Relaxed surfaces of YHf3N4 (P63/mmc)

Miller indices refer to the conventional cell with roughly a = 3.3 Å, c = 21.5 Å. A slab's termination, or an adsorbate's site, needn't be the most stable one. Unless it was free, the lattice is the bulk crystal's, which may come from another functional.

A (0001) slab with H added as an adsorbate (1 H, 24 Hf, 32 N and 8 Y atoms), relaxed in r2SCAN with the first 34 atoms held:
65
Lattice="3.2425 5.6161 0 -3.2425 5.6161 0 0 0 36.7892" pbc="T T F"
Y -1.621 4.501 6.567
Y 1.621 4.501 6.567
N 0 5.537 7.917
N 0 11.154 7.917
N -1.621 2.889 8.068
N 1.621 2.889 8.068
Hf -1.621 6.588 9.033
Hf 1.621 6.588 9.033
Hf 0 3.712 9.227
Hf 0 9.328 9.227
N 0 1.853 10.461
N -1.621 4.735 10.477
N 1.621 4.735 10.477
N 0 7.469 10.461
Hf 0 0.028 11.758
Hf -1.621 2.823 11.775
Hf 1.621 2.823 11.775
Hf 0 5.644 11.758
N 0 3.763 13.068
N -1.621 6.558 13.065
N 1.621 6.558 13.065
N 0 9.38 13.068
Hf 0 1.888 14.384
Hf -1.621 4.69 14.394
Hf 1.621 4.69 14.394
Hf 0 7.504 14.384
N 0 0.015 15.574
N -1.621 2.826 15.578
N 1.621 2.826 15.578
N 0 5.631 15.574
Y 0 3.755 17.147
Y -1.621 6.563 17.142
Y 1.621 6.563 17.142
Y 0 9.371 17.147
N -0.001 0.018 18.715
N -1.621 2.823 18.716
N 1.621 2.824 18.715
N 0.001 5.634 18.715
Hf 0.001 1.884 19.887
Hf -1.621 4.697 19.895
Hf 1.621 4.697 19.894
Hf -0.001 7.5 19.887
N 0.003 3.75 21.219
N -1.621 6.574 21.214
N 1.621 6.569 21.218
N -0.002 9.367 21.219
Hf 0.004 0.015 22.516
Hf -1.621 2.836 22.533
Hf 1.621 2.833 22.531
Hf -0.004 5.632 22.516
N -0.003 1.928 23.809
N -1.621 4.657 23.824
N 1.621 4.666 23.82
N 0.003 7.544 23.809
Hf -1.621 6.518 25.043
Hf 1.621 6.525 25.069
Hf -0.009 3.784 25.243
Hf 0.009 9.4 25.243
N 0.005 0.079 26.218
N -0.005 5.695 26.218
N -1.621 8.358 26.366
N 1.621 8.35 26.374
Y 0.038 1.705 27.707
Y -0.038 7.321 27.707
H -1.621 7.15 29.212

A (0001) slab with N added as an adsorbate (24 Hf, 33 N and 8 Y atoms), relaxed in r2SCAN with the first 34 atoms held:
65
Lattice="3.2425 5.6161 0 -3.2425 5.6161 0 0 0 36.7892" pbc="T T F"
Y -1.621 4.501 6.567
Y 1.621 4.501 6.567
N 0 5.537 7.917
N 0 11.154 7.917
N -1.621 2.889 8.068
N 1.621 2.889 8.068
Hf -1.621 6.588 9.033
Hf 1.621 6.588 9.033
Hf 0 3.712 9.227
Hf 0 9.328 9.227
N 0 1.853 10.461
N -1.621 4.735 10.477
N 1.621 4.735 10.477
N 0 7.469 10.461
Hf 0 0.028 11.758
Hf -1.621 2.823 11.775
Hf 1.621 2.823 11.775
Hf 0 5.644 11.758
N 0 3.763 13.068
N -1.621 6.558 13.065
N 1.621 6.558 13.065
N 0 9.38 13.068
Hf 0 1.888 14.384
Hf -1.621 4.69 14.394
Hf 1.621 4.69 14.394
Hf 0 7.504 14.384
N 0 0.015 15.574
N -1.621 2.826 15.578
N 1.621 2.826 15.578
N 0 5.631 15.574
Y 0 3.755 17.147
Y -1.621 6.563 17.142
Y 1.621 6.563 17.142
Y 0 9.371 17.147
N 0.002 0.014 18.716
N -1.619 2.821 18.723
N 1.621 2.821 18.72
N -0.001 5.63 18.721
Hf 0.002 1.89 19.901
Hf -1.617 4.691 19.901
Hf 1.615 4.69 19.898
Hf 0 7.499 19.895
N 0 3.753 21.233
N -1.601 6.576 21.23
N 1.604 6.575 21.229
N 0 9.349 21.234
Hf -0.01 0.016 22.47
Hf -1.58 2.829 22.579
Hf 1.596 2.842 22.569
Hf 0.005 5.591 22.566
N -0.014 1.788 23.728
N -1.697 4.736 23.742
N 1.698 4.753 23.728
N 0.012 7.493 23.828
Hf -1.672 6.545 25.119
Hf 1.548 6.529 25.227
Hf 0.029 9.405 25.171
N -1.564 8.449 26.088
N 3.21 5.654 26.234
N -0.062 5.777 26.447
N 1.461 8.328 26.43
Hf -0.002 3.633 26.972
Y -0.445 7.592 27.875
Y -0.347 0.639 28.406
N 0.631 2.474 28.539

A (0001) slab with N added as an adsorbate (24 Hf, 33 N and 8 Y atoms), relaxed in r2SCAN with the first 34 atoms held:
65
Lattice="3.2425 5.6161 0 -3.2425 5.6161 0 0 0 36.7892" pbc="T T F"
Y -1.621 4.501 6.567
Y 1.621 4.501 6.567
N 0 5.537 7.917
N 0 11.154 7.917
N -1.621 2.889 8.068
N 1.621 2.889 8.068
Hf -1.621 6.588 9.033
Hf 1.621 6.588 9.033
Hf 0 3.712 9.227
Hf 0 9.328 9.227
N 0 1.853 10.461
N -1.621 4.735 10.477
N 1.621 4.735 10.477
N 0 7.469 10.461
Hf 0 0.028 11.758
Hf -1.621 2.823 11.775
Hf 1.621 2.823 11.775
Hf 0 5.644 11.758
N 0 3.763 13.068
N -1.621 6.558 13.065
N 1.621 6.558 13.065
N 0 9.38 13.068
Hf 0 1.888 14.384
Hf -1.621 4.69 14.394
Hf 1.621 4.69 14.394
Hf 0 7.504 14.384
N 0 0.015 15.574
N -1.621 2.826 15.578
N 1.621 2.826 15.578
N 0 5.631 15.574
Y 0 3.755 17.147
Y -1.621 6.563 17.142
Y 1.621 6.563 17.142
Y 0 9.371 17.147
N 0 0.017 18.723
N -1.621 2.821 18.722
N 1.621 2.82 18.722
N 0 5.633 18.723
Hf 0 1.883 19.903
Hf -1.621 4.697 19.902
Hf 1.621 4.696 19.903
Hf 0.001 7.499 19.903
N 0 3.75 21.224
N -1.621 6.572 21.221
N 1.622 6.572 21.22
N 0.001 9.366 21.224
Hf -0.002 0.008 22.505
Hf -1.621 2.834 22.531
Hf 1.622 2.835 22.531
Hf 0.002 5.624 22.505
N 0.003 1.923 23.81
N -1.621 4.656 23.844
N 1.622 4.661 23.845
N -0.003 7.539 23.81
Hf -1.621 6.524 25.099
Hf 1.622 6.539 25.11
Hf -0.005 3.781 25.283
Hf 0.006 9.397 25.284
N -0.004 0.071 26.187
N 0.005 5.687 26.187
N -1.621 8.339 26.336
N 1.622 8.398 26.303
Y 0.069 1.677 27.874
Y -0.066 7.292 27.875
N -1.62 7.01 29.118

A (0001) slab (24 Hf, 32 N and 8 Y atoms), relaxed in r2SCAN with the first 34 atoms held:
64
Lattice="3.2425 5.6161 0 -3.2425 5.6161 0 0 0 36.7892" pbc="T T F"
Y -1.621 4.501 6.567
Y 1.621 4.501 6.567
N 0 5.537 7.917
N 0 11.154 7.917
N -1.621 2.889 8.068
N 1.621 2.889 8.068
Hf -1.621 6.588 9.033
Hf 1.621 6.588 9.033
Hf 0 3.712 9.227
Hf 0 9.328 9.227
N 0 1.853 10.461
N -1.621 4.735 10.477
N 1.621 4.735 10.477
N 0 7.469 10.461
Hf 0 0.028 11.758
Hf -1.621 2.823 11.775
Hf 1.621 2.823 11.775
Hf 0 5.644 11.758
N 0 3.763 13.068
N -1.621 6.558 13.065
N 1.621 6.558 13.065
N 0 9.38 13.068
Hf 0 1.888 14.384
Hf -1.621 4.69 14.394
Hf 1.621 4.69 14.394
Hf 0 7.504 14.384
N 0 0.015 15.574
N -1.621 2.826 15.578
N 1.621 2.826 15.578
N 0 5.631 15.574
Y 0 3.755 17.147
Y -1.621 6.563 17.142
Y 1.621 6.563 17.142
Y 0 9.371 17.147
N 0 0.014 18.717
N -1.619 2.821 18.725
N 1.619 2.821 18.725
N 0 5.628 18.724
Hf 0 1.887 19.892
Hf -1.618 4.692 19.891
Hf 1.618 4.692 19.891
Hf 0 7.499 19.895
N 0 3.755 21.225
N -1.605 6.575 21.228
N 1.605 6.575 21.228
N 0 9.353 21.229
Hf 0 0.013 22.46
Hf -1.593 2.839 22.582
Hf 1.593 2.839 22.582
Hf 0 5.597 22.583
N 0 1.797 23.745
N -1.699 4.737 23.745
N 1.699 4.737 23.745
N 0 7.501 23.832
Hf -1.63 6.56 25.118
Hf 1.629 6.559 25.118
Hf 0 9.381 25.117
N 0 0.014 26.217
N 0 5.746 26.351
N -1.52 8.379 26.355
N 1.52 8.379 26.356
Hf 0 3.757 26.897
Y -0.001 7.501 27.82
Y -0.001 0.012 28.294

A (10-12) slab (24 Hf, 32 N and 8 Y atoms), relaxed in r2SCAN:
64
Lattice="3.2425 0 0 0 22.211 0 0 0 30.8096" pbc="T T F"
N 0 16.976 8.031
Hf 1.621 17.808 8.932
Y 0 15.007 9.114
N 1.621 13.301 9.671
N 0 18.997 10.243
Hf 0 12.035 10.42
N 1.621 16.316 10.414
N 1.621 10.501 10.893
Hf 1.621 19.884 11.441
Hf 0 9.115 11.568
Hf 0 17.16 11.678
N 1.621 7.599 11.911
Y 1.621 14.401 11.931
N 0 12.685 12.416
Hf 0 6.152 12.539
N 0 20.973 12.533
N 1.621 18.311 12.818
N 1.621 4.696 12.872
Hf 1.621 11.339 13.123
N 0 15.625 13.233
Y 0 2.983 13.295
N 0 9.808 13.54
Hf 1.621 22.097 13.668
Hf 0 19.31 14.12
Hf 1.621 8.352 14.168
Hf 1.621 16.595 14.414
N 0 6.771 14.492
Y 0 13.72 14.731
N 0 0.825 14.84
Hf 1.621 5.252 15.126
N 1.621 20.479 15.149
N 1.621 12.007 15.282
N 0 3.813 15.528
Hf 0 10.568 15.684
N 0 17.553 15.66
N 1.621 14.996 15.969
Y 1.621 2.1 16.079
N 1.621 9.05 16.317
Hf 0 21.437 16.396
Hf 0 7.469 16.642
Hf 1.621 18.721 16.689
Hf 0 15.935 17.141
N 1.621 6.012 17.27
Y 1.621 12.838 17.515
N 1.621 0.196 17.577
Hf 0 4.482 17.686
N 0 11.124 17.937
N 0 19.721 17.991
Hf 1.621 9.669 18.27
N 1.621 17.059 18.276
N 1.621 3.136 18.394
Y 0 1.419 18.879
N 0 8.222 18.898
Hf 1.621 20.872 19.131
Hf 1.621 6.706 19.241
Hf 0 18.148 19.369
N 0 5.32 19.916
Hf 1.621 3.786 20.39
N 0 21.716 20.396
N 1.621 19.034 20.567
N 0 2.52 21.139
Y 1.621 0.814 21.695
Hf 0 20.224 21.877
N 1.621 21.055 22.778
